Relaxed structures from a DFT study of Ta substituting for Al at the Σ3 (112)[1-10] symmetric tilt grain boundary in CsCl-type NiAl

They can include metastable forms and reference structures, such as a clean host or a free molecule. Learned potentials proposed many of the starting structures, and made any amorphous part.

A slab (Al87Ni88Ta), relaxed in r2SCAN with the first 24 atoms held:
176
Lattice="8.0999 4.9602 0 -8.0999 4.9602 0 0 0 37.57" pbc="T T F"
Al -3.037 2.486 18.064
Al 1.013 2.486 18.064
Ni -7.087 4.933 18.107
Ni -3.037 4.933 18.107
Ni 1.013 4.933 18.107
Ni 5.063 4.933 18.107
Al -3.037 7.446 18.064
Al 1.013 7.446 18.064
Al -1.012 0.849 19.371
Ni -5.062 3.335 19.375
Ni -1.012 3.335 19.375
Ni 3.038 3.335 19.375
Al -5.062 5.809 19.371
Al -1.012 5.809 19.371
Al 3.038 5.809 19.371
Ni -1.012 8.295 19.375
Ni -7.087 4.955 20.629
Ni -3.037 4.955 20.629
Ni 1.013 4.955 20.629
Ni 5.063 4.955 20.629
Al -3.037 2.508 20.678
Al 1.013 2.507 20.678
Al -3.037 7.468 20.678
Al 1.013 7.468 20.678
Al -3.039 4.104 6.502
Al 1.011 4.104 6.502
Al 5.061 4.104 6.502
Al 1.011 9.064 6.502
Ni 1.011 1.575 6.65
Ni -3.039 6.535 6.65
Ni 1.011 6.535 6.65
Ni 5.061 6.535 6.65
Al -1.013 2.48 7.5
Al 3.037 2.48 7.5
Al -1.013 7.44 7.5
Al 3.037 7.441 7.5
Ni -5.064 4.982 7.603
Ni -1.014 4.982 7.603
Ni 3.036 4.982 7.603
Ni 7.086 4.982 7.603
Al 1.012 0.807 8.839
Ni -3.038 3.287 8.804
Ni 1.012 3.288 8.804
Ni 5.062 3.287 8.804
Al -3.038 5.768 8.839
Al 1.012 5.768 8.839
Al 5.062 5.768 8.839
Ni 1.012 8.248 8.804
Ni -1.012 1.683 9.945
Al -5.063 4.147 9.934
Al -1.013 4.147 9.934
Al 3.037 4.147 9.934
Ni -5.062 6.643 9.945
Ni -1.012 6.643 9.945
Ni 3.037 6.643 9.945
Al -1.013 9.107 9.934
Al -3.037 2.472 11.134
Al 1.013 2.473 11.134
Ni -7.087 4.943 11.144
Ni -3.037 4.943 11.143
Ni 1.013 4.943 11.143
Ni 5.063 4.943 11.143
Al -3.038 7.433 11.134
Al 1.013 7.433 11.134
Al -1.012 0.83 12.291
Ni -5.062 3.303 12.278
Ni -1.012 3.303 12.278
Ni 3.038 3.303 12.278
Al -5.062 5.79 12.291
Al -1.012 5.79 12.291
Al 3.038 5.79 12.291
Ni -1.013 8.263 12.278
Ni 1.013 1.665 13.48
Al -3.037 4.14 13.465
Al 1.013 4.139 13.465
Al 5.063 4.14 13.465
Ni -3.037 6.625 13.479
Ni 1.013 6.625 13.48
Ni 5.063 6.626 13.48
Al 1.013 9.1 13.465
Al -1.012 2.484 14.644
Al 3.038 2.484 14.643
Ni -5.062 4.968 14.627
Ni -1.012 4.968 14.627
Ni 3.038 4.967 14.627
Ni 7.088 4.967 14.627
Al -1.012 7.444 14.643
Al 3.038 7.444 14.644
Al 1.013 0.83 15.806
Ni -3.037 3.327 15.789
Ni 1.013 3.326 15.789
Ni 5.064 3.327 15.789
Al -3.037 5.791 15.806
Al 1.013 5.79 15.806
Al 5.063 5.791 15.806
Ni 1.014 8.286 15.789
Ni -1.012 1.651 17.018
Al -5.062 4.141 16.985
Al -1.012 4.142 16.985
Al 3.038 4.141 16.985
Ni -5.063 6.612 17.017
Ni -1.012 6.612 17.017
Ni 3.038 6.611 17.018
Al -1.012 9.101 16.985
Ni -1.01 1.667 21.729
Ni -5.063 6.628 21.721
Ni -1.011 6.628 21.722
Ni 3.037 6.628 21.729
Al -5.06 4.159 21.758
Al -1.014 4.159 21.758
Al 3.038 4.161 21.755
Al -1.012 9.12 21.755
Al 1.014 0.848 22.931
Al -3.037 5.811 22.932
Al 1.012 5.808 22.931
Al 5.063 5.814 22.936
Ni 1.012 3.345 22.951
Ni -3.037 3.351 22.964
Ni 5.063 3.351 22.955
Ni 1.015 8.305 22.952
Al -1.012 2.507 24.095
Al 3.038 2.505 24.085
Ni -5.061 4.993 24.109
Ni -1.013 4.992 24.109
Ni 3.035 4.99 24.106
Ni 7.09 4.99 24.106
Al -1.012 7.465 24.085
Al 3.038 7.467 24.095
Ni 1.017 1.678 25.268
Al -3.037 4.177 25.299
Al 1.009 4.161 25.278
Al 5.063 4.177 25.287
Ni 1.007 6.638 25.268
Ni -3.038 6.661 25.261
Ni 5.063 6.66 25.278
Al 1.017 9.121 25.278
Al -1.014 0.855 26.431
Ni -5.063 3.325 26.442
Ni -1.012 3.325 26.442
Ni 3.038 3.324 26.416
Al -5.052 5.813 26.441
Al -1.023 5.814 26.441
Al 3.039 5.815 26.431
Ni -1.013 8.284 26.415
Al -3.038 2.534 27.646
Al 1.008 2.516 27.618
Ni -7.086 5.003 27.607
Ni 1.011 5.002 27.607
Ni 5.063 5.028 27.632
Al -3.038 7.49 27.636
Al 1.017 7.476 27.618
Ni -3.037 5.041 27.697
Al 3.045 4.133 28.726
Al -1.02 9.094 28.726
Ni -1.016 1.656 28.758
Al -5.064 4.143 28.765
Al -1.012 4.143 28.765
Ni -5.061 6.634 28.762
Ni -1.015 6.635 28.762
Ni 3.04 6.616 28.758
Ni 1.025 3.35 29.942
Ni 0.999 8.31 29.942
Al 1.004 0.86 30.014
Ni -3.038 3.312 30.016
Ni 5.063 3.342 29.996
Al 1.02 5.821 30.014
Al 5.062 5.805 30.088
Ta -3.038 5.793 30.198
Ni 3.009 4.907 30.913
Ni 7.116 4.908 30.913
Ni -5.143 4.897 31.008
Ni -0.932 4.897 31.008
Al -0.99 2.47 31.08
Al 2.985 2.473 31.142
Al -0.961 7.434 31.142
Al 3.014 7.429 31.081

A slab (Al87Ni88Ta), relaxed in r2SCAN with the first 24 atoms held:
176
Lattice="8.0999 4.9602 0 -8.0999 4.9602 0 0 0 37.57" pbc="T T F"
Al -3.037 2.486 18.064
Al 1.013 2.486 18.064
Ni -7.087 4.933 18.107
Ni -3.037 4.933 18.107
Ni 1.013 4.933 18.107
Ni 5.063 4.933 18.107
Al -3.037 7.446 18.064
Al 1.013 7.446 18.064
Al -1.012 0.849 19.371
Ni -5.062 3.335 19.375
Ni -1.012 3.335 19.375
Ni 3.038 3.335 19.375
Al -5.062 5.809 19.371
Al -1.012 5.809 19.371
Al 3.038 5.809 19.371
Ni -1.012 8.295 19.375
Ni -7.087 4.955 20.629
Ni -3.037 4.955 20.629
Ni 1.013 4.955 20.629
Ni 5.063 4.955 20.629
Al -3.037 2.508 20.678
Al 1.013 2.507 20.678
Al -3.037 7.468 20.678
Al 1.013 7.468 20.678
Al 5.063 4.029 6.452
Al -3.037 4.102 6.462
Al 0.964 4.075 6.463
Ni 5.063 6.519 6.482
Al 1.061 9.036 6.462
Ni 1.034 1.557 6.623
Ni -3.037 6.523 6.637
Ni 0.991 6.517 6.624
Al -1.001 2.486 7.452
Al 3.036 2.473 7.497
Al -1.01 7.433 7.498
Al 3.028 7.447 7.452
Ni -5.05 4.977 7.593
Ni -1.025 4.978 7.594
Ni 2.983 4.961 7.564
Ni 7.143 4.96 7.563
Ta 5.064 5.785 8.703
Al 1.024 0.802 8.824
Ni -3.034 3.331 8.797
Ni 1.007 3.282 8.786
Ni 5.063 3.266 8.811
Al -3.037 5.771 8.842
Al 1.002 5.762 8.825
Ni 1.021 8.242 8.786
Ni -0.998 1.681 9.924
Al -5.061 4.142 9.933
Al -1.011 4.143 9.934
Al 3.013 4.131 9.93
Ni 3.025 6.639 9.924
Al -0.987 9.091 9.929
Ni -5.069 6.625 9.957
Ni -1.005 6.625 9.958
Al -3.037 2.482 11.133
Al 1.016 2.48 11.132
Ni 5.063 4.94 11.105
Ni -7.071 4.951 11.146
Ni 0.998 4.951 11.147
Al -3.037 7.435 11.141
Al 1.01 7.44 11.132
Ni -3.037 4.96 11.162
Al -1.014 0.831 12.28
Ni -5.064 3.306 12.284
Ni -1.01 3.306 12.284
Ni 3.03 3.305 12.28
Al -5.063 5.793 12.303
Al -1.01 5.793 12.303
Al 3.042 5.791 12.281
Ni -1.004 8.265 12.28
Ni 1.008 1.667 13.483
Al -3.037 4.14 13.47
Al 1.013 4.142 13.466
Al 5.063 4.143 13.46
Ni -3.037 6.623 13.481
Ni 1.019 6.627 13.483
Ni 5.063 6.631 13.48
Al 1.014 9.102 13.465
Al -1.015 2.486 14.646
Al 3.037 2.487 14.644
Ni -5.064 4.97 14.637
Ni -1.01 4.97 14.636
Ni 3.038 4.973 14.621
Ni 7.09 4.972 14.621
Al -1.01 7.447 14.644
Al 3.042 7.447 14.646
Al 1.011 0.832 15.807
Ni -3.036 3.331 15.794
Ni 1.011 3.328 15.789
Ni 5.064 3.325 15.783
Al -3.037 5.793 15.809
Al 1.015 5.792 15.807
Al 5.063 5.791 15.805
Ni 1.016 8.288 15.789
Ni -1.013 1.652 17.019
Al -5.062 4.142 16.989
Al -1.012 4.142 16.989
Al 3.04 4.142 16.982
Ni -5.064 6.612 17.016
Ni -1.01 6.612 17.016
Ni 3.038 6.612 17.019
Al -1.013 9.102 16.982
Ni -1.012 1.669 21.724
Ni -5.062 6.629 21.723
Ni -1.012 6.629 21.723
Ni 3.037 6.63 21.723
Al -5.062 4.16 21.758
Al -1.012 4.16 21.758
Al 3.038 4.16 21.758
Al -1.012 9.121 21.758
Al 1.012 0.85 22.933
Al -3.038 5.811 22.933
Al 1.012 5.81 22.933
Al 5.062 5.811 22.933
Ni -3.038 3.348 22.957
Ni 1.012 3.347 22.957
Ni 5.062 3.348 22.957
Ni 1.012 8.307 22.957
Al -1.013 2.504 24.09
Al 3.037 2.504 24.09
Ni -5.063 4.99 24.106
Ni -1.013 4.99 24.106
Ni 3.037 4.991 24.106
Ni 7.087 4.991 24.106
Al -1.013 7.464 24.09
Al 3.037 7.464 24.09
Ni 1.011 1.69 25.272
Al -3.039 4.17 25.287
Al 1.011 4.169 25.287
Al 5.061 4.17 25.287
Ni 1.011 6.65 25.272
Ni -3.039 6.65 25.272
Ni 5.061 6.65 25.272
Al 1.011 9.13 25.287
Al -1.014 0.85 26.434
Ni -5.064 3.315 26.432
Ni -1.015 3.315 26.431
Ni 3.036 3.315 26.431
Al -5.064 5.81 26.434
Al -1.014 5.81 26.434
Al 3.036 5.81 26.434
Ni -1.014 8.275 26.431
Al -3.04 2.523 27.634
Al 1.01 2.523 27.634
Ni -7.09 5.021 27.626
Ni -3.04 5.021 27.627
Ni 1.01 5.021 27.626
Ni 5.06 5.021 27.627
Al -3.04 7.483 27.634
Al 1.01 7.483 27.634
Al -5.065 4.147 28.73
Al -1.015 4.147 28.73
Al 3.035 4.147 28.73
Al -1.015 9.107 28.73
Ni -1.015 1.668 28.764
Ni -5.065 6.628 28.764
Ni -1.015 6.628 28.764
Ni 3.035 6.628 28.764
Ni -3.042 3.361 29.967
Ni 1.008 3.361 29.967
Ni 5.058 3.361 29.967
Ni 1.008 8.321 29.967
Al 1.009 0.86 30.068
Al -3.041 5.82 30.068
Al 1.009 5.82 30.068
Al 5.059 5.82 30.068
Ni -5.066 4.916 30.918
Ni -1.016 4.916 30.918
Ni 3.034 4.916 30.918
Ni 7.084 4.917 30.918
Al -1.016 2.485 31.067
Al 3.034 2.485 31.067
Al -1.017 7.445 31.067
Al 3.034 7.445 31.067
